Relaxed point defects in K2RuONBr5 (Pnma)

Each is one defect in a periodic cell, named by the atoms that it adds and removes. Nearby atoms may have rearranged, and its site needn't be the most stable one. Unless it was free, the lattice is the bulk crystal's, which may come from another functional.

Tc in place of one Ru atom (Br40K16N8O8Ru7Tc, charge -1), loosely relaxed in r2SCAN+rVV10:
80
Lattice="0 10.7778 -7.199 0 10.7778 7.199 13.633 0 0" pbc="T T T"
Br 5.244 10.601 -5.896
K 1.842 10.894 -5.9
Ru 12.144 8.08 -4.885
Br 12.09 10.605 -4.911
K 8.74 10.798 -4.711
Br 3.299 8.035 -4.443
O 12.998 13.467 -4.388
Br 3.187 13.475 -4.302
Br 6.776 8.112 -3.839
N 13.429 8.054 -3.741
N 0.182 13.47 -3.513
Br 6.876 13.465 -3.374
O 0.553 8.023 -2.86
Br 10.543 8.059 -2.91
Br 10.333 13.471 -2.782
K 4.861 5.421 -2.461
K 4.829 10.864 -2.504
K 4.832 16.078 -2.502
Tc 1.448 13.48 -2.376
Br 1.518 10.885 -2.317
Br 1.519 16.062 -2.313
Br 1.521 5.227 -2.21
Ru 8.288 2.693 -1.271
Br 8.342 5.222 -1.333
Br 8.38 10.939 -1.339
Ru 8.311 13.473 -1.292
Br 8.369 16.001 -1.346
K 11.821 10.818 -1.221
K 11.814 16.126 -1.214
K 11.726 5.408 -1.095
Br 3.513 2.7 -0.809
O 7.386 8.088 -0.758
Br 3.561 13.47 -0.762
O 7.379 18.847 -0.755
Br 3.755 8.143 -0.712
Br 3.751 18.792 -0.71
Br 0.032 2.699 -0.218
Br 0.001 13.472 -0.236
N 7.006 2.692 -0.123
N 7.039 13.47 -0.129
N 6.632 8.088 0.128
N 6.627 18.851 0.132
Br 13.614 8.053 0.252
Br 13.605 18.88 0.252
Br 9.903 2.689 0.696
Br 9.903 13.473 0.698
O 6.249 2.693 0.759
Br 10.122 8.071 0.806
O 6.316 13.474 0.78
Br 10.116 18.867 0.808
K 1.953 10.879 0.994
K 1.952 16.063 0.998
K 1.849 5.275 1.29
Br 5.255 5.567 1.306
Ru 5.347 8.106 1.272
Ru 5.338 18.847 1.271
Br 5.337 10.632 1.358
Br 5.336 16.311 1.365
Br 12.116 10.617 2.207
Br 12.108 16.321 2.222
Br 12.097 5.555 2.295
Ru 12.153 8.078 2.313
K 8.745 5.365 2.486
K 8.754 10.785 2.459
K 8.748 16.16 2.463
Br 3.306 8.125 2.753
Br 3.071 13.468 2.932
O 13.066 13.469 2.883
Br 6.786 8.058 3.359
N 13.437 8.114 3.458
N 0.189 13.47 3.766
Br 6.834 13.47 3.858
O 0.562 8.15 4.337
Br 10.549 8.112 4.287
Br 10.316 13.466 4.423
K 4.858 10.743 4.734
Ru 1.474 13.467 4.912
Br 1.516 10.943 5.008
Br 8.332 10.939 5.866
K 11.721 10.757 6.107

Tc in place of one Ru atom (Br40K16N8O8Ru7Tc, atomic moments summing to 0.9 μB), loosely relaxed in r2SCAN+rVV10:
80
Lattice="0 10.7778 -7.199 0 10.7778 7.199 13.633 0 0" pbc="T T T"
K 1.907 10.794 -6.085
Br 5.28 10.624 -5.834
Ru 12.153 8.063 -4.907
Br 12.111 10.593 -4.94
K 8.744 10.797 -4.733
Br 3.309 8.08 -4.4
O 13.009 13.467 -4.37
Br 3.119 13.474 -4.318
Br 6.789 8.089 -3.836
N 13.43 8.062 -3.756
N 0.173 13.468 -3.505
Br 6.839 13.469 -3.365
O 0.55 8.064 -2.87
Br 10.542 8.055 -2.935
Br 10.306 13.469 -2.791
K 4.891 5.408 -2.472
K 4.931 10.762 -2.433
Tc 1.471 13.473 -2.368
K 4.928 16.182 -2.438
Br 1.52 5.229 -2.269
Br 1.536 10.921 -2.284
Br 1.525 16.022 -2.281
Br 8.332 16.001 -1.355
Ru 8.293 2.691 -1.285
Br 8.343 5.222 -1.336
Br 8.331 10.936 -1.343
Ru 8.285 13.463 -1.295
K 11.689 10.747 -1.165
K 11.686 16.188 -1.161
K 11.71 5.395 -1.127
Br 3.51 2.695 -0.824
Br 3.547 13.473 -0.801
Br 3.729 8.079 -0.681
O 7.375 8.074 -0.741
Br 3.728 18.866 -0.678
O 7.369 18.859 -0.739
Br 0.01 13.467 -0.269
Br 0.037 2.691 -0.248
N 7.016 2.692 -0.134
N 7.016 13.474 -0.131
N 6.621 8.072 0.144
N 6.617 18.868 0.148
Br 13.61 8.089 0.224
Br 13.604 18.85 0.225
O 6.254 2.693 0.744
Br 9.914 2.685 0.678
Br 9.896 13.475 0.673
Br 10.127 8.083 0.79
O 6.286 13.476 0.774
Br 10.122 18.851 0.793
K 1.91 5.369 1.111
K 1.944 10.802 1.119
K 1.942 16.139 1.121
Ru 5.336 8.077 1.287
Br 5.305 10.609 1.34
Br 5.302 16.338 1.348
Ru 5.331 18.871 1.29
Br 5.281 5.544 1.36
Br 12.11 10.625 2.216
Br 12.107 16.307 2.223
Br 12.119 5.564 2.259
Ru 12.159 8.087 2.29
K 8.747 5.364 2.458
K 8.745 10.798 2.469
K 8.743 16.143 2.474
Br 3.315 8.086 2.795
O 13.071 13.468 2.848
Br 3.089 13.472 2.901
Br 6.795 8.078 3.36
N 13.435 8.102 3.443
N 0.196 13.468 3.73
Br 6.84 13.47 3.85
O 0.556 8.105 4.328
Br 10.548 8.104 4.259
Br 10.318 13.463 4.406
K 4.891 10.756 4.722
Br 1.525 10.936 4.931
Ru 1.482 13.466 4.871
Br 8.334 10.932 5.861
K 11.705 10.762 6.075

Rh in place of one Ru atom (Br40K16N8O8RhRu7, charge -1), loosely relaxed in r2SCAN+rVV10:
80
Lattice="0 10.7778 -7.199 0 10.7778 7.199 13.633 0 0" pbc="T T T"
K 1.854 10.826 -5.988
Br 5.234 10.588 -5.901
Br 12.135 10.645 -4.966
Ru 12.171 8.106 -4.901
K 8.764 10.804 -4.714
Br 3.32 8.018 -4.443
O 13.533 13.85 -4.415
Br 3.115 13.366 -4.238
Br 6.795 8.15 -3.822
N 13.458 8.08 -3.761
N 13.593 13.248 -3.376
Br 6.888 13.452 -3.394
O 0.59 8.041 -2.888
Br 10.568 8.119 -2.918
Br 10.362 13.521 -2.849
K 4.831 16.009 -2.5
K 4.802 5.424 -2.41
K 4.869 10.895 -2.443
Br 1.482 15.932 -2.369
Rh 1.512 13.421 -2.3
Br 1.568 10.884 -2.229
Br 1.467 5.197 -2.111
Br 8.364 16.027 -1.398
Ru 8.263 2.705 -1.266
Br 8.307 5.235 -1.314
K 11.895 10.925 -1.331
Br 8.453 10.961 -1.346
Ru 8.361 13.497 -1.325
K 11.78 16.144 -1.199
K 11.693 5.42 -1.116
Br 3.427 2.633 -0.752
O 7.339 8.12 -0.739
Br 3.729 8.182 -0.704
Br 3.767 18.732 -0.703
O 7.395 18.859 -0.742
Br 3.72 13.485 -0.647
Br 13.552 2.609 -0.267
Br 0.068 13.488 -0.207
N 6.98 2.696 -0.122
N 7.122 13.473 -0.128
N 6.645 18.852 0.147
Br 13.592 8.043 0.224
N 6.592 8.082 0.153
Br 13.627 18.857 0.22
Br 9.981 13.541 0.645
O 6.211 2.698 0.75
Br 9.887 2.69 0.691
Br 10.092 8.11 0.779
O 6.441 13.451 0.811
Br 10.147 18.882 0.809
K 2.052 16.041 0.949
K 2.004 10.92 1.05
Br 5.151 5.549 1.295
Ru 5.305 8.078 1.294
Ru 5.361 18.834 1.29
K 1.682 5.117 1.372
Br 5.36 10.61 1.396
Br 5.404 16.309 1.417
Br 12.114 10.638 2.152
Br 12.117 16.354 2.25
Br 11.976 5.586 2.262
Ru 12.107 8.115 2.274
K 8.666 5.374 2.429
K 8.755 10.811 2.435
K 8.749 16.176 2.484
Br 3.269 8.123 2.758
O 13.04 13.491 2.872
Br 3.092 13.521 2.982
Br 6.744 8.003 3.382
N 13.386 8.082 3.421
N 0.17 13.478 3.749
Br 6.792 13.483 3.88
O 0.512 8.05 4.303
Br 10.494 8.156 4.258
Br 10.271 13.482 4.408
K 4.856 10.717 4.759
Br 1.493 10.918 4.912
Ru 1.438 13.447 4.911
Br 8.314 10.952 5.857
K 11.694 10.736 6.053

Rh in place of one Ru atom (Br40K16N8O8RhRu7, atomic moments summing to 0.8 μB), loosely relaxed in r2SCAN+rVV10:
80
Lattice="0 10.7778 -7.199 0 10.7778 7.199 13.633 0 0" pbc="T T T"
K 1.928 10.749 -6.136
Br 5.287 10.603 -5.885
Ru 12.18 8.108 -4.878
Br 12.179 10.664 -4.934
K 8.771 10.807 -4.713
O 13.421 13.792 -4.453
Br 3.327 8.067 -4.42
Br 3.023 13.349 -4.245
Br 6.803 8.101 -3.848
N 13.471 8.098 -3.741
N 0.046 13.336 -3.407
Br 6.871 13.452 -3.379
O 0.595 8.079 -2.859
Br 10.572 8.124 -2.91
Br 10.363 13.481 -2.82
K 4.867 5.406 -2.452
K 4.896 10.755 -2.464
K 4.896 16.144 -2.479
Br 1.492 15.899 -2.354
Br 1.501 5.212 -2.22
Rh 1.517 13.392 -2.245
Br 1.552 10.897 -2.13
Br 8.351 16.01 -1.395
Ru 8.278 2.708 -1.283
Br 8.323 5.241 -1.323
Br 8.392 10.952 -1.333
Ru 8.341 13.478 -1.307
K 11.696 5.417 -1.138
K 11.766 10.799 -1.15
K 11.701 16.196 -1.146
Br 3.463 2.66 -0.778
Br 3.575 13.494 -0.774
Br 3.706 8.073 -0.676
O 7.344 8.105 -0.738
Br 3.738 18.81 -0.688
O 7.398 18.855 -0.739
Br 13.602 2.639 -0.298
Br 0.067 13.482 -0.197
N 7.06 13.471 -0.161
N 6.995 2.693 -0.139
N 6.592 8.078 0.148
N 6.636 18.85 0.138
Br 13.618 18.867 0.229
Br 13.594 8.078 0.255
O 6.229 2.688 0.736
Br 9.897 2.689 0.676
O 6.316 13.446 0.732
Br 9.946 13.52 0.662
Br 10.104 8.134 0.792
Br 10.146 18.914 0.814
K 1.964 16.141 1.068
K 1.844 5.285 1.188
K 1.929 10.806 1.204
Br 5.246 5.525 1.344
Ru 5.311 8.065 1.296
Ru 5.355 18.846 1.285
Br 5.284 10.603 1.359
Br 5.333 16.315 1.362
Br 12.014 5.585 2.246
Br 12.11 10.64 2.246
Ru 12.121 8.112 2.309
Br 12.116 16.36 2.256
K 8.681 5.379 2.417
K 8.735 10.817 2.458
K 8.747 16.164 2.484
Br 3.284 8.059 2.796
Br 3.115 13.506 2.931
O 13.047 13.501 2.851
Br 6.768 8.065 3.365
N 13.403 8.067 3.454
N 0.187 13.478 3.718
Br 6.819 13.486 3.852
O 0.53 8.012 4.334
Br 10.507 8.131 4.272
Br 10.298 13.486 4.4
K 4.893 10.746 4.742
Br 1.523 10.921 4.878
Ru 1.467 13.462 4.866
Br 8.325 10.947 5.847
K 11.686 10.755 6.065

Rh in place of one Ru atom (Br40K16N8O8RhRu7, charge +1), loosely relaxed in HSE06:
80
Lattice="0 10.7778 -7.199 0 10.7778 7.199 13.633 0 0" pbc="T T T"
K 1.982 10.71 -6.187
Br 5.312 10.598 -5.812
Br 12.133 10.612 -4.952
Ru 12.166 8.09 -4.881
K 8.756 10.795 -4.731
Br 3.344 8.111 -4.363
O 13.128 13.445 -4.342
Br 2.99 13.469 -4.241
Br 6.805 8.052 -3.861
N 13.436 8.11 -3.743
N 0.184 13.462 -3.455
Br 6.828 13.47 -3.321
O 0.571 8.137 -2.888
Br 10.56 8.093 -2.942
Br 10.324 13.461 -2.791
K 4.911 5.388 -2.48
K 4.98 10.634 -2.447
K 4.982 16.301 -2.443
Br 1.52 5.202 -2.285
Rh 1.483 13.47 -2.251
Br 1.52 10.995 -2.198
Br 1.529 15.955 -2.196
Br 8.332 5.198 -1.355
Ru 8.291 2.687 -1.294
Br 8.336 10.954 -1.343
Ru 8.31 13.464 -1.28
Br 8.345 15.975 -1.34
K 11.671 5.397 -1.125
K 11.616 10.684 -1.058
K 11.622 16.249 -1.06
Br 3.47 2.693 -0.795
Br 3.433 13.47 -0.84
O 7.385 8.075 -0.675
O 7.388 18.854 -0.676
Br 3.719 8.038 -0.638
Br 3.72 18.895 -0.634
Br 0.023 2.691 -0.257
N 7.015 2.692 -0.162
Br 0.036 13.473 -0.229
N 7.021 13.468 -0.169
N 6.605 8.072 0.167
N 6.609 18.858 0.167
Br 13.605 8.083 0.259
Br 13.606 18.852 0.254
O 6.205 13.467 0.641
Br 9.927 13.461 0.647
O 6.247 2.691 0.692
Br 9.893 2.694 0.655
Br 10.166 8.056 0.811
Br 10.168 18.873 0.817
K 1.983 5.446 1.012
Ru 5.335 8.068 1.305
Br 5.254 10.582 1.332
K 1.909 10.696 1.273
K 1.91 16.239 1.275
Br 5.258 16.35 1.333
Ru 5.331 18.866 1.299
Br 5.309 5.557 1.394
Br 12.135 5.539 2.262
Ru 12.161 8.06 2.324
Br 12.113 10.573 2.267
Br 12.115 16.358 2.271
K 8.756 5.361 2.471
K 8.753 10.803 2.494
K 8.757 16.127 2.493
Br 3.346 8.046 2.834
Br 3.079 13.47 2.931
O 13.064 13.467 2.899
Br 6.802 8.106 3.344
N 13.435 8.05 3.461
N 0.203 13.469 3.75
Br 6.844 13.467 3.847
O 0.571 8.022 4.315
Br 10.559 8.07 4.261
Br 10.293 13.469 4.398
K 4.912 10.769 4.721
Br 1.528 10.954 4.923
Ru 1.478 13.464 4.885
Br 8.33 10.954 5.848
K 11.672 10.76 6.069

Rh in place of one Ru atom (Br40K16N8O8RhRu7, atomic moments summing to 0.8 μB), relaxed in HSE06:
80
Lattice="0 10.7778 -7.199 0 10.7778 7.199 13.633 0 0" pbc="T T T"
K 1.939 10.762 -6.133
Br 5.296 10.583 -5.858
Ru 12.182 8.107 -4.89
Br 12.163 10.622 -4.946
K 8.784 10.804 -4.717
Br 3.35 8.075 -4.403
O 13.34 13.718 -4.402
Br 2.979 13.366 -4.234
Br 6.8 8.097 -3.857
N 13.459 8.098 -3.756
N 0.002 13.31 -3.362
Br 6.856 13.466 -3.364
O 0.596 8.086 -2.905
Br 10.585 8.119 -2.94
Br 10.325 13.484 -2.831
K 4.86 5.404 -2.472
K 4.882 10.756 -2.472
K 4.87 16.168 -2.486
Br 1.466 15.892 -2.328
Br 1.508 5.193 -2.218
Rh 1.523 13.413 -2.229
Br 1.545 10.932 -2.126
Br 8.371 10.969 -1.36
Br 8.354 15.994 -1.384
Ru 8.286 2.704 -1.295
Br 8.335 5.218 -1.348
Ru 8.324 13.482 -1.316
K 11.691 5.418 -1.138
K 11.734 10.798 -1.128
K 11.695 16.186 -1.127
Br 3.446 2.673 -0.774
Br 3.534 13.506 -0.787
O 7.36 8.098 -0.695
Br 3.751 18.836 -0.66
O 7.409 18.865 -0.689
Br 3.727 8.065 -0.648
Br 13.62 2.645 -0.31
N 7.012 2.695 -0.159
Br 0.074 13.475 -0.205
N 7.055 13.471 -0.174
N 6.592 8.075 0.158
N 6.633 18.862 0.157
Br 13.614 18.862 0.247
Br 13.595 8.085 0.266
Br 9.885 2.694 0.645
Br 9.924 13.495 0.633
O 6.235 2.688 0.687
O 6.289 13.453 0.681
Br 10.138 8.132 0.792
Br 10.174 18.898 0.808
K 1.971 16.147 1.073
K 1.881 5.308 1.161
K 1.94 10.798 1.197
Ru 5.322 8.062 1.299
Ru 5.355 18.853 1.288
Br 5.264 5.555 1.358
Br 5.287 10.576 1.36
Br 5.325 16.342 1.361
Br 12.032 5.597 2.224
Br 12.116 16.374 2.248
Ru 12.127 8.098 2.311
Br 12.11 10.606 2.254
K 8.717 5.379 2.443
K 8.749 10.813 2.467
K 8.761 16.161 2.481
Br 3.323 8.059 2.809
O 13.048 13.497 2.901
Br 3.111 13.509 2.954
Br 6.779 8.068 3.353
N 13.4 8.063 3.446
N 0.204 13.478 3.735
Br 6.829 13.486 3.853
O 0.542 8.026 4.293
Br 10.526 8.105 4.25
Br 10.279 13.483 4.385
K 4.893 10.754 4.729
Br 1.541 10.95 4.894
Ru 1.478 13.462 4.868
Br 8.326 10.97 5.833
K 11.677 10.75 6.066

Rh in place of one Ru atom (Br40K16N8O8RhRu7, charge -1), loosely relaxed in HSE06:
80
Lattice="0 10.7778 -7.199 0 10.7778 7.199 13.633 0 0" pbc="T T T"
K 1.862 10.835 -5.991
Br 5.23 10.565 -5.899
Br 12.129 10.62 -4.974
Ru 12.168 8.104 -4.901
K 8.779 10.804 -4.708
Br 3.344 8.016 -4.429
O 13.527 13.831 -4.377
Br 3.091 13.365 -4.213
N 13.451 8.078 -3.773
Br 6.797 8.152 -3.841
N 13.592 13.236 -3.35
Br 6.897 13.456 -3.38
O 0.593 8.04 -2.928
Br 10.581 8.111 -2.949
Br 10.335 13.521 -2.868
K 4.843 10.898 -2.456
K 4.798 16.013 -2.511
K 4.789 5.424 -2.42
Rh 1.523 13.417 -2.285
Br 1.477 15.91 -2.348
Br 1.566 10.914 -2.214
Br 1.47 5.18 -2.11
Br 8.448 10.986 -1.361
Br 8.369 16.007 -1.403
Ru 8.262 2.695 -1.269
Br 8.308 5.213 -1.327
K 11.885 10.938 -1.32
Ru 8.359 13.499 -1.331
K 11.774 16.131 -1.193
K 11.686 5.425 -1.109
Br 3.406 2.632 -0.744
O 7.344 8.121 -0.704
Br 3.742 8.175 -0.675
Br 3.7 13.496 -0.654
Br 3.779 18.736 -0.671
O 7.401 18.863 -0.701
Br 13.563 2.611 -0.275
Br 0.091 13.493 -0.219
N 6.989 2.696 -0.133
N 7.135 13.472 -0.136
Br 13.589 8.047 0.236
N 6.582 8.084 0.156
N 6.636 18.852 0.156
Br 13.624 18.861 0.238
Br 9.962 13.542 0.61
O 6.209 2.693 0.71
Br 9.876 2.691 0.657
Br 10.113 8.123 0.765
O 6.451 13.447 0.784
Br 10.167 18.876 0.795
K 2.058 16.033 0.942
K 2.014 10.917 1.043
Br 5.156 5.569 1.302
Ru 5.305 8.078 1.288
Ru 5.36 18.831 1.29
K 1.707 5.123 1.366
Br 5.363 10.587 1.409
Br 5.402 16.328 1.432
Br 11.981 5.61 2.25
Br 12.114 10.622 2.156
Br 12.117 16.371 2.237
Ru 12.108 8.112 2.276
K 8.688 5.378 2.439
K 8.767 10.804 2.442
K 8.761 16.175 2.491
Br 3.294 8.123 2.774
O 13.035 13.493 2.915
Br 3.075 13.519 3.008
Br 6.743 8.003 3.361
N 13.378 8.087 3.413
N 0.177 13.478 3.763
Br 6.788 13.484 3.895
Br 10.51 8.162 4.234
O 0.517 8.055 4.264
Br 10.243 13.489 4.392
K 4.832 10.711 4.747
Br 1.493 10.939 4.929
Ru 1.436 13.454 4.914
Br 8.314 10.968 5.846
K 11.679 10.734 6.063

C in place of one N atom (Br40CK16N7O8Ru8, charge -1), relaxed in r2SCAN+rVV10:
80
Lattice="0 10.7778 -7.199 0 10.7778 7.199 13.633 0 0" pbc="T T T"
Br 5.234 10.6 -5.893
K 1.837 10.89 -5.91
Ru 12.142 8.072 -4.889
Br 12.083 10.592 -4.933
K 8.738 10.8 -4.714
Br 3.302 8.033 -4.436
O 12.993 13.47 -4.377
Br 3.159 13.474 -4.287
Br 6.778 8.124 -3.826
N 13.426 8.058 -3.744
C 0.171 13.471 -3.533
Br 6.87 13.467 -3.374
O 0.553 8.039 -2.865
Br 10.545 8.06 -2.908
Br 10.317 13.473 -2.792
K 4.854 5.425 -2.45
K 4.823 10.879 -2.49
K 4.828 16.062 -2.488
Br 1.51 10.931 -2.335
Ru 1.508 13.473 -2.347
Br 1.512 16.015 -2.33
Br 1.51 5.221 -2.194
Ru 8.29 2.693 -1.265
Br 8.341 5.224 -1.325
Br 8.371 10.938 -1.338
Ru 8.31 13.472 -1.289
Br 8.368 16.007 -1.349
K 11.806 10.822 -1.214
K 11.804 16.123 -1.21
K 11.724 5.412 -1.105
Br 3.496 2.702 -0.787
O 7.379 8.088 -0.753
O 7.376 18.856 -0.751
Br 3.76 8.153 -0.704
Br 3.598 13.471 -0.729
Br 3.76 18.785 -0.7
Br 0.025 13.472 -0.28
Br 0.011 2.701 -0.21
N 7.012 2.693 -0.114
N 7.049 13.473 -0.113
N 6.626 8.089 0.134
N 6.624 18.86 0.136
Br 13.61 8.071 0.238
Br 13.607 18.865 0.237
Br 9.903 2.692 0.694
Br 9.904 13.475 0.692
O 6.252 2.693 0.765
Br 10.12 8.085 0.806
O 6.342 13.475 0.809
Br 10.117 18.857 0.802
K 1.968 10.906 0.974
K 1.974 16.039 0.975
K 1.845 5.277 1.286
Br 5.248 5.569 1.315
Ru 5.344 8.103 1.281
Ru 5.341 18.849 1.283
Br 5.345 10.628 1.371
Br 5.352 16.32 1.382
Br 12.111 10.627 2.221
Br 12.11 16.32 2.226
Br 12.089 5.569 2.275
Ru 12.151 8.091 2.309
K 8.741 5.367 2.483
K 8.75 10.794 2.463
K 8.748 16.157 2.469
Br 3.303 8.132 2.761
O 13.082 13.474 2.868
Br 3.073 13.472 2.951
Br 6.782 8.057 3.371
N 13.432 8.108 3.457
N 0.195 13.475 3.759
Br 6.83 13.477 3.866
O 0.559 8.127 4.335
Br 10.55 8.11 4.288
Br 10.311 13.472 4.42
K 4.85 10.744 4.745
Ru 1.467 13.475 4.917
Br 1.51 10.949 5.016
Br 8.333 10.943 5.869
K 11.719 10.756 6.092

C in place of one N atom (Br40CK16N7O8Ru8, charge +1), loosely relaxed in r2SCAN+rVV10:
80
Lattice="0 10.7778 -7.199 0 10.7778 7.199 13.633 0 0" pbc="T T T"
K 1.873 10.811 -6.039
Br 5.25 10.633 -5.807
Ru 12.149 8.053 -4.923
Br 12.111 10.58 -4.945
K 8.739 10.803 -4.742
Br 3.302 8.08 -4.37
O 12.995 13.485 -4.35
Br 3.104 13.488 -4.244
Br 6.78 8.119 -3.805
N 13.432 8.056 -3.771
C 0.162 13.482 -3.517
Br 6.827 13.47 -3.357
Br 10.539 8.036 -2.966
O 0.54 8.081 -2.878
Br 10.285 13.474 -2.812
K 4.885 5.413 -2.432
K 4.911 10.799 -2.383
K 4.912 16.151 -2.379
Br 1.516 10.972 -2.277
Ru 1.53 13.478 -2.305
Br 1.511 15.985 -2.264
Br 1.518 5.231 -2.239
Br 8.321 16.009 -1.365
Ru 8.301 2.7 -1.278
Br 8.338 5.231 -1.328
Br 8.328 10.95 -1.344
Ru 8.284 13.483 -1.295
K 11.689 10.762 -1.208
K 11.687 16.193 -1.203
K 11.708 5.4 -1.131
Br 3.501 2.7 -0.761
O 7.354 8.081 -0.712
Br 3.581 13.473 -0.714
O 7.353 18.874 -0.703
Br 3.724 8.088 -0.636
Br 3.718 18.854 -0.639
Br 0.021 13.475 -0.295
Br 0.021 2.703 -0.227
N 7.022 2.701 -0.125
N 7.022 13.48 -0.116
N 6.608 8.074 0.177
Br 13.619 8.125 0.211
Br 13.616 18.846 0.218
N 6.603 18.884 0.184
Br 9.927 2.699 0.671
Br 9.908 13.488 0.654
O 6.265 2.701 0.755
Br 10.14 8.119 0.767
O 6.319 13.482 0.807
Br 10.137 18.844 0.764
K 1.886 5.381 1.147
K 1.971 10.848 1.117
K 1.969 16.112 1.127
Ru 5.33 8.081 1.334
Ru 5.319 18.877 1.333
Br 5.271 5.548 1.407
Br 5.321 10.61 1.383
Br 5.32 16.35 1.398
Br 12.117 5.613 2.243
Br 12.118 10.663 2.185
Br 12.116 16.299 2.187
Ru 12.159 8.137 2.267
K 8.744 5.378 2.45
K 8.747 10.807 2.474
K 8.742 16.159 2.474
Br 3.305 8.104 2.829
O 13.099 13.481 2.861
Br 3.108 13.472 2.97
Br 6.788 8.074 3.392
N 13.436 8.128 3.425
N 0.21 13.475 3.752
Br 6.834 13.478 3.869
Br 10.548 8.143 4.233
O 0.543 8.093 4.318
Br 10.308 13.474 4.398
K 4.88 10.762 4.762
Ru 1.48 13.486 4.917
Br 1.515 10.947 4.976
Br 8.332 10.945 5.87
K 11.704 10.785 6.077

C in place of one N atom (Br40CK16N7O8Ru8, atomic moments summing to 0.9 μB), loosely relaxed in r2SCAN+rVV10:
80
Lattice="0 10.7778 -7.199 0 10.7778 7.199 13.633 0 0" pbc="T T T"
K 1.877 10.784 -6.075
Br 5.249 10.629 -5.834
Ru 12.146 8.049 -4.908
Br 12.108 10.577 -4.947
K 8.739 10.799 -4.74
Br 3.299 8.073 -4.393
O 12.984 13.473 -4.373
Br 3.097 13.474 -4.292
Br 6.781 8.111 -3.824
N 13.429 8.058 -3.763
C 0.156 13.472 -3.546
Br 6.834 13.471 -3.361
Br 10.531 8.038 -2.941
O 0.546 8.084 -2.875
Br 10.295 13.473 -2.793
K 4.887 5.411 -2.454
K 4.936 10.786 -2.413
K 4.937 16.161 -2.414
Br 1.514 5.233 -2.263
Br 1.533 10.967 -2.306
Ru 1.535 13.471 -2.341
Br 1.529 15.973 -2.304
Br 8.326 16.007 -1.357
Ru 8.299 2.696 -1.271
Br 8.341 5.23 -1.324
Br 8.328 10.94 -1.344
Ru 8.279 13.475 -1.296
K 11.682 10.748 -1.181
K 11.68 16.196 -1.177
K 11.708 5.397 -1.128
Br 3.496 2.7 -0.8
Br 3.587 13.47 -0.757
Br 3.725 8.093 -0.673
O 7.371 8.077 -0.728
Br 3.717 18.847 -0.671
O 7.363 18.866 -0.723
Br 0.024 13.474 -0.316
Br 0.023 2.698 -0.25
N 7.015 2.694 -0.128
N 7.019 13.477 -0.121
N 6.62 8.071 0.159
Br 13.611 8.109 0.215
Br 13.604 18.83 0.221
N 6.61 18.876 0.163
O 6.252 2.694 0.749
Br 9.927 2.69 0.687
Br 9.905 13.476 0.666
Br 10.128 8.106 0.789
O 6.307 13.479 0.798
Br 10.124 18.84 0.785
K 1.89 5.386 1.114
K 1.963 10.827 1.106
K 1.964 16.117 1.108
Ru 5.335 8.077 1.302
Ru 5.326 18.875 1.307
Br 5.264 5.543 1.367
Br 5.316 10.61 1.363
Br 5.316 16.343 1.372
Br 12.109 5.593 2.25
Br 12.116 10.653 2.198
Br 12.107 16.293 2.21
Ru 12.158 8.118 2.281
K 8.742 5.37 2.453
K 8.746 10.804 2.48
K 8.74 16.146 2.48
Br 3.306 8.093 2.801
O 13.089 13.472 2.84
Br 3.098 13.469 2.927
Br 6.79 8.068 3.371
N 13.436 8.109 3.432
N 0.199 13.47 3.735
Br 6.836 13.474 3.867
O 0.552 8.082 4.321
Br 10.541 8.134 4.253
Br 10.316 13.468 4.406
K 4.885 10.756 4.744
Br 1.515 10.939 4.95
Ru 1.479 13.475 4.883
Br 8.333 10.936 5.871
K 11.705 10.774 6.076

One Ru vacancy (Br40K16N8O8Ru7), relaxed in r2SCAN+rVV10:
79
Lattice="0 10.7778 -7.199 0 10.7778 7.199 13.633 21.5557 0" pbc="T T T"
Ru 5.391 18.869 -5.942
Br 12.248 27.155 -5.155
Ru 12.185 29.691 -4.928
K 8.886 21.577 -4.777
K 8.886 26.923 -4.777
Br 12.052 32.225 -4.829
Br 3.379 18.835 -4.403
Br 3.303 13.472 -4.138
Br 6.846 18.928 -3.875
O 0.201 13.472 -3.847
N 13.474 29.609 -3.788
Br 6.885 24.25 -3.489
N 1.036 13.472 -3.099
Br 10.586 29.479 -2.963
O 0.591 7.937 -2.936
Br 10.334 24.25 -2.791
K 4.685 16.245 -2.563
K 4.879 21.602 -2.525
Br 1.379 10.836 -2.264
Br 1.379 16.109 -2.264
Br 8.308 21.721 -1.417
Ru 8.26 24.25 -1.354
Br 8.308 26.779 -1.417
Br 8.537 16.005 -1.279
K 11.834 32.106 -1.315
Br 8.537 32.495 -1.279
K 11.834 37.95 -1.315
K 11.671 21.628 -0.994
K 11.671 26.873 -0.994
O 7.407 18.826 -0.768
O 7.407 29.674 -0.768
Br 3.768 8.024 -0.691
Br 3.768 18.921 -0.691
Br 3.536 24.25 -0.683
Br 2.871 13.472 -0.357
N 7.105 13.472 -0.242
N 6.993 24.25 -0.186
Br 0.048 2.694 -0.05
N 6.665 18.839 0.102
N 6.665 29.662 0.102
Br 0.625 13.472 0.185
Br 13.629 29.395 0.207
Br 13.629 40.661 0.207
O 6.086 13.472 0.285
Br 10.222 35.028 0.639
O 6.324 24.25 0.742
Br 9.816 24.25 0.658
Br 10.153 18.939 0.774
Br 10.153 29.561 0.774
K 1.945 10.408 1.036
K 1.945 16.537 1.036
K 1.983 5.262 1.287
Br 5.282 10.631 1.269
Br 5.282 16.313 1.269
Ru 5.391 18.853 1.257
K 1.983 21.683 1.287
Br 5.385 21.379 1.358
Br 5.385 27.121 1.358
Br 12.248 32.123 2.044
Ru 12.185 29.587 2.271
Br 12.052 27.053 2.37
K 8.724 21.566 2.529
K 8.724 26.934 2.529
Br 3.379 18.888 2.796
Br 3.092 13.472 3.095
O 13.065 35.028 3.06
Br 6.846 18.795 3.324
N 13.474 29.669 3.411
N 0.197 13.472 3.912
Br 6.923 24.25 3.976
Br 10.586 29.799 4.236
O 0.591 8.229 4.263
Br 10.459 24.25 4.359
K 4.685 21.477 4.636
K 4.879 16.121 4.674
Ru 1.492 13.472 5.044
Br 1.537 10.951 5.097
Br 1.537 15.994 5.097
Ru 8.512 24.25 5.968
